Relaxed surfaces of WAl3 (I4/mmm)

Miller indices refer to the conventional cell with roughly a = 3.8 Å, c = 8.4 Å. A slab's termination, or an adsorbate's site, needn't be the most stable one. Unless it was free, the lattice is the bulk crystal's, which may come from another functional.

A (112) slab (12 Al and 4 W atoms), relaxed in r2SCAN with the first 8 atoms held:
16
Lattice="4.9178 0 0 0 5.3865 0 0 0 21.5004" pbc="T T F"
Al 1.443 0 5.91
Al 3.915 1.4 6.048
Al 3.915 3.986 6.048
W 1.428 2.693 6.327
W 0 0 8.373
Al 2.459 1.347 8.373
Al 0 2.693 8.373
Al 2.459 4.04 8.373
Al 3.542 0 10.603
W 3.518 2.693 10.634
Al 1.057 1.349 10.654
Al 1.057 4.038 10.654
W 2.106 0 12.67
Al 4.526 1.293 12.961
Al 4.526 4.094 12.961
Al 2.083 2.693 13.098

A (112) slab with CO added as an adsorbate (24 Al, 1 C, 1 O and 8 W atoms), relaxed in r2SCAN with the first 16 atoms held:
34
Lattice="4.9178 5.3865 0 -4.9178 5.3865 0 0 0 21.5004" pbc="T T F"
Al -3.474 5.387 5.91
Al 1.443 5.387 5.91
Al -1.003 1.4 6.048
Al -1.003 3.986 6.048
Al -1.003 6.787 6.048
Al -1.003 9.373 6.048
W 1.428 2.693 6.327
W 1.428 8.08 6.327
W 0 0 8.373
Al 0 2.693 8.373
Al -2.459 4.04 8.373
Al 2.459 4.04 8.373
W 0 5.387 8.373
Al -2.459 6.733 8.373
Al 2.459 6.733 8.373
Al 0 8.08 8.373
Al 1.061 1.351 10.645
W -1.417 2.676 10.64
Al -1.388 5.389 10.589
Al 3.596 5.389 10.6
W -1.416 8.102 10.64
Al 1.061 9.426 10.645
Al 1.033 4.03 10.654
Al 1.033 6.747 10.654
W -2.802 5.389 12.663
W 2.138 5.389 12.749
Al -0.34 1.313 12.968
Al -0.415 4.076 12.969
Al -0.414 6.703 12.969
Al -0.34 9.466 12.969
Al 2.097 2.682 13.095
Al 2.097 8.097 13.095
C 2.045 5.389 14.743
O 1.995 5.389 15.898

A (112) slab (24 Al and 8 W atoms), relaxed in r2SCAN with the first 16 atoms held:
32
Lattice="4.9178 5.3865 0 -4.9178 5.3865 0 0 0 21.5004" pbc="T T F"
Al -3.474 5.387 5.91
Al 1.443 5.387 5.91
Al -1.003 1.4 6.048
Al -1.003 3.986 6.048
Al -1.003 6.787 6.048
Al -1.003 9.373 6.048
W 1.428 2.693 6.327
W 1.428 8.08 6.327
W 0 0 8.373
Al 0 2.693 8.373
Al -2.459 4.04 8.373
Al 2.459 4.04 8.373
W 0 5.387 8.373
Al -2.459 6.733 8.373
Al 2.459 6.733 8.373
Al 0 8.08 8.373
W -1.401 2.69 10.633
Al -1.377 5.384 10.602
Al 3.547 5.384 10.606
W -1.401 8.077 10.633
Al 1.057 1.348 10.654
Al 1.056 4.036 10.652
Al 1.057 6.733 10.653
Al 1.056 9.421 10.653
W -2.813 5.383 12.669
W 2.105 5.383 12.668
Al -0.393 1.291 12.962
Al -0.392 4.089 12.961
Al -0.393 6.677 12.961
Al -0.393 9.475 12.962
Al 2.084 2.69 13.097
Al 2.084 8.076 13.097
